Relaxed structures: P63mc GaN(10-10) on Pnma NdBO3(101)

3 cells of GaN(10-10) on 1 of NdBO3(101), with [0001] along [010]; the film is strained by +3.5% and −2.8% in the plane and −0.5% along its normal. The learned potential PET-MAD placed the film on the substrate, for up to three pairs of terminations. DFT then relaxed up to 6 Å on each side of the interface, with the rest of the substrate held and the rest of the film rigid, and the same atoms of each slab alone.

The interface (16 B, 42 Ga, 42 N, 16 Nd and 48 O atoms), relaxed in r2SCAN+rVV10:
164
Lattice="5.0397 0 0 0 9.882 0 0 0 50.4" pbc="T T F"
O 2.561 9.73 6.657
O 4.987 9.722 6.652
B 3.777 0.336 7.026
Nd 1.255 1.925 7.172
O 2.432 4.036 7.541
O 0.081 4.059 7.509
O 3.784 1.481 7.828
B 1.257 4.675 7.808
Nd 1.258 8.095 7.802
O 3.779 7.421 8.332
O 1.262 5.838 8.56
Nd 3.778 5.14 9.255
B 3.779 8.417 9.267
O 1.262 1.739 9.482
O 2.603 8.977 9.694
O 4.958 8.975 9.692
B 1.262 2.937 10.172
Nd 3.782 1.344 10.262
O 0.081 3.482 10.577
O 2.442 3.475 10.59
O 2.6 6.395 11.388
O 4.957 6.393 11.386
Nd 1.26 8.481 11.748
B 3.779 6.934 11.825
O 0.076 0.837 12.287
O 2.443 0.837 12.287
Nd 1.26 4.672 12.577
O 3.78 8.085 12.591
B 1.26 1.421 12.669
O 3.78 4.05 13.23
O 1.26 2.479 13.534
B 3.78 5.109 14.095
Nd 3.78 1.858 14.186
O 1.26 8.326 14.173
O 2.596 5.692 14.477
O 4.963 5.692 14.477
B 1.26 9.496 14.88
Nd 3.78 7.92 14.977
O 0.076 0.17 15.301
O 2.443 0.17 15.301
O 2.596 3.077 16.117
O 4.963 3.077 16.117
Nd 1.26 5.209 16.441
B 3.78 3.633 16.538
O 0.076 7.437 16.942
O 2.443 7.437 16.942
Nd 1.26 1.39 17.232
O 3.78 4.803 17.245
B 1.26 8.02 17.323
O 3.78 0.768 17.884
O 1.26 9.079 18.188
B 3.78 1.827 18.749
O 1.26 5.044 18.827
Nd 3.78 8.457 18.841
O 2.596 2.41 19.131
O 4.963 2.41 19.131
Nd 3.754 4.635 19.613
B 1.26 6.202 19.555
O 2.453 6.741 19.979
O 0.089 6.774 19.99
O 5.009 9.637 20.669
O 2.657 9.625 20.948
Nd 1.27 1.89 21.101
B 3.881 0.3 21.234
O 0.093 4.234 21.428
O 2.435 4.104 21.722
O 3.976 1.49 21.902
Nd 1.254 7.934 21.941
B 1.233 4.717 22.008
O 1.129 5.734 22.917
O 3.447 7.149 22.92
O 4.828 8.963 23.43
O 1.623 1.306 23.496
Nd 3.903 4.941 23.493
B 3.683 8.268 23.668
O 0.321 3.203 23.797
B 1.497 2.582 23.962
Nd 4.139 1.12 24.296
O 2.677 8.827 24.449
O 2.565 3.113 24.692
N 4.95 5.721 26.166
Ga 1.877 9.024 26.191
N 0.007 9.119 26.317
N 5.036 2.388 26.421
Ga 1.868 2.532 26.495
Ga 1.726 5.755 26.552
Ga 4.441 7.438 27.036
N 2.558 0.809 27.093
Ga 4.442 4.083 27.137
N 2.498 7.397 27.119
Ga 4.506 0.769 27.308
N 2.509 4.17 27.263
Ga 1.945 0.798 29.005
N 5.028 4.121 29.042
Ga 1.917 7.423 29.012
N 5.021 7.392 28.981
N 0.02 0.803 29.14
Ga 1.917 4.125 29.11
N 2.522 2.452 29.901
Ga 4.461 2.475 29.93
N 2.514 5.786 29.92
Ga 4.452 5.771 29.907
N 2.526 9.045 29.895
Ga 4.465 9.015 29.924
Ga 1.935 2.462 31.763
N 5.037 2.464 31.777
Ga 1.935 5.756 31.763
N 5.037 5.758 31.777
Ga 1.935 9.05 31.763
N 5.037 9.052 31.777
N 2.518 0.816 32.649
N 2.518 4.11 32.649
N 2.518 7.404 32.649
Ga 4.455 0.817 32.663
Ga 4.455 4.111 32.663
Ga 4.455 7.405 32.663
Ga 1.935 0.815 34.505
N 5.037 0.817 34.52
Ga 1.935 4.109 34.505
N 5.037 4.111 34.52
Ga 1.935 7.403 34.505
N 5.037 7.405 34.52
N 2.518 2.463 35.391
Ga 4.455 2.464 35.405
N 2.518 5.757 35.391
Ga 4.455 5.758 35.405
N 2.518 9.051 35.391
Ga 4.455 9.052 35.405
Ga 1.935 2.462 37.248
Ga 1.935 5.756 37.248
Ga 1.935 9.05 37.248
N 5.037 2.464 37.262
N 5.037 5.758 37.262
N 5.037 9.052 37.262
N 2.518 0.816 38.134
Ga 4.455 0.817 38.148
N 2.518 4.11 38.134
Ga 4.455 4.111 38.148
N 2.518 7.404 38.134
Ga 4.455 7.405 38.148
N 0.009 0.815 40.003
Ga 1.952 0.815 40.001
N 0.009 4.109 40.003
Ga 1.952 4.109 40.001
N 0.009 7.403 40.003
Ga 1.952 7.403 40.001
Ga 4.444 2.462 40.837
Ga 4.444 5.756 40.837
Ga 4.444 9.05 40.837
N 2.516 2.462 40.873
N 2.516 5.756 40.873
N 2.516 9.05 40.873
N 0.027 2.462 42.745
N 0.027 5.756 42.745
N 0.027 9.05 42.745
Ga 1.957 2.462 42.806
Ga 1.957 5.756 42.806
Ga 1.957 9.05 42.806
Ga 4.314 0.815 43.342
Ga 4.314 4.109 43.342
Ga 4.314 7.403 43.342
N 2.518 0.815 43.585
N 2.518 4.109 43.585
N 2.518 7.403 43.585

The strained slab of P63mc GaN(10-10) alone (42 Ga and 42 N atoms), relaxed in r2SCAN+rVV10:
84
Lattice="5.0397 0 0 0 9.882 0 0 0 30.72" pbc="T T F"
N 0.029 2.43 6.743
N 0.029 5.724 6.743
N 0.029 9.018 6.742
Ga 1.828 2.43 6.959
Ga 1.828 5.724 6.959
Ga 1.828 9.018 6.959
Ga 4.508 0.783 7.506
Ga 4.508 4.077 7.506
Ga 4.508 7.372 7.505
N 2.577 0.783 7.57
N 2.576 4.077 7.57
N 2.576 7.371 7.57
N 0.026 0.784 9.447
N 0.027 4.078 9.447
N 0.026 7.371 9.447
Ga 1.951 0.783 9.473
Ga 1.951 4.077 9.473
Ga 1.951 7.371 9.473
N 2.557 2.43 10.31
Ga 4.5 2.431 10.313
N 2.557 5.724 10.31
Ga 4.499 5.725 10.313
N 2.558 9.018 10.31
Ga 4.5 9.019 10.313
N 0.029 2.432 12.181
Ga 1.967 2.429 12.166
N 0.029 5.726 12.181
Ga 1.967 5.723 12.166
N 0.029 9.02 12.181
Ga 1.967 9.018 12.166
N 2.55 0.784 13.052
Ga 4.487 0.785 13.066
N 2.55 4.078 13.052
Ga 4.487 4.079 13.066
N 2.55 7.372 13.052
Ga 4.487 7.373 13.066
N 0.029 0.785 14.923
Ga 1.967 0.782 14.909
N 0.029 4.079 14.923
Ga 1.967 4.077 14.909
N 0.029 7.373 14.923
Ga 1.967 7.37 14.909
N 2.55 2.431 15.795
Ga 4.487 2.432 15.809
N 2.55 5.725 15.795
Ga 4.487 5.726 15.809
N 2.55 9.019 15.795
Ga 4.487 9.02 15.809
N 0.029 2.432 17.665
Ga 1.967 2.429 17.651
N 0.029 5.726 17.665
Ga 1.967 5.723 17.651
N 0.029 9.02 17.665
Ga 1.967 9.018 17.651
N 2.55 0.784 18.537
N 2.55 4.078 18.537
N 2.55 7.372 18.537
Ga 4.487 0.785 18.551
Ga 4.487 4.079 18.551
Ga 4.487 7.373 18.551
N 0.04 0.783 20.407
Ga 1.984 0.783 20.404
N 0.04 4.077 20.407
Ga 1.984 4.077 20.404
N 0.04 7.371 20.407
Ga 1.984 7.371 20.404
Ga 4.476 2.43 21.241
Ga 4.476 5.724 21.241
Ga 4.476 9.018 21.241
N 2.548 2.43 21.277
N 2.548 5.724 21.277
N 2.548 9.018 21.277
N 0.059 2.43 23.148
N 0.059 5.724 23.148
N 0.059 9.018 23.148
Ga 1.989 2.43 23.21
Ga 1.989 5.724 23.21
Ga 1.989 9.018 23.21
Ga 4.346 0.783 23.745
Ga 4.346 4.077 23.745
Ga 4.346 7.371 23.745
N 2.55 0.783 23.988
N 2.55 4.077 23.988
N 2.55 7.371 23.988
